Relaxed surfaces of BaCO3 (P-6c2)

Miller indices refer to the conventional cell with roughly a = 5.3 Å, c = 7.6 Å. A slab's termination, or an adsorbate's site, needn't be the most stable one. Unless it was free, the lattice is the bulk crystal's, which may come from another functional.

A (0001) slab (4 Ba, 4 C and 12 O atoms), relaxed in r2SCAN with the first 10 atoms held:
20
Lattice="5.299 0 0 -2.6495 4.5891 0 0 0 29.0416" pbc="T T F"
O -0.467 1.858 11.683
C 0 3.059 11.683
O 1.274 3.256 11.683
O -0.807 4.064 11.683
Ba 0 0 13.575
O 0.467 1.858 15.467
C 0 3.059 15.467
O -1.274 3.256 15.467
O 0.807 4.064 15.467
Ba 0 0 17.358
C 0 3.059 8.547
O -1.108 2.429 8.567
O 1.1 2.415 8.567
O 0.008 4.334 8.567
Ba 0 0 9.484
O -0.354 1.821 19.419
C 0 3.059 19.417
O 1.25 3.373 19.419
O -0.896 3.985 19.419
Ba 0 0 21.21

A (10-11) slab (6 Ba, 6 C and 18 O atoms), relaxed in r2SCAN with the first 12 atoms held:
30
Lattice="5.299 0 0 2.6495 8.8495 0 0 0 27.4959" pbc="T T F"
O 2.183 3.436 11.748
O 3.457 7.815 11.824
Ba 2.65 0.855 12.356
O 6.675 7.396 12.515
C 2.65 7.294 12.683
O 3.116 6.671 13.71
O 4.492 2.2 13.786
Ba 2.65 4.09 14.318
O 1.274 1.781 14.477
C 5.299 1.679 14.645
O 4.832 1.056 15.672
O 6.106 5.435 15.748
O 2.967 2.148 8.649
C 2.909 1.036 9.285
O 1.778 0.442 9.48
Ba 5.558 2.635 9.506
O 3.962 0.526 9.842
O 1.809 4.833 10.046
Ba 5.312 6.728 10.425
O 3.907 4.433 10.708
C 2.642 4.241 10.835
O 4.017 4.925 16.339
Ba 2.629 7.244 16.434
C 5.293 4.775 16.508
O 5.753 3.986 17.385
O 4.264 8.468 17.975
O 6.48 8.379 18.244
C 2.712 0.138 18.399
Ba 5.338 1.749 18.422
O 2.688 1.302 18.961
